Relaxed point defects in MnO (Fm-3m)

Each is one defect in a periodic cell, named by the atoms that it adds and removes. Nearby atoms may have rearranged, and its site needn't be the most stable one. Unless it was free, the lattice is the bulk crystal's, which may come from another functional.

One interstitial H atom (HMn10O10, net moment 1 μB), relaxed in r2SCAN+U with the lattice free:
21
Lattice="-2.2216 -2.2216 4.4435 -6.7187 4.4801 -2.2303 -15.6761 6.7215 -8.921" pbc="T T T"
O -20.179 8.989 -8.874
Mn -17.945 8.982 -8.874
O -15.724 6.686 -6.767
Mn -17.941 6.756 -6.692
Mn -13.488 6.739 -6.638
Mn -15.737 6.673 -4.477
Mn -8.953 4.442 -4.408
O -15.718 4.487 -4.431
Mn -13.454 4.464 -4.438
O -11.183 4.47 -4.414
O -17.924 6.692 -4.431
H -7.722 3.489 -3.447
O -6.621 2.157 -2.201
Mn -4.471 2.224 -2.183
Mn -6.792 4.419 -2.249
O -13.459 4.475 -2.223
Mn -11.227 4.476 -2.208
O -9.054 4.59 -2.201
O -8.811 2.4 -0.171
Mn -6.697 2.228 -0.002
O -4.497 -0.01 2.238
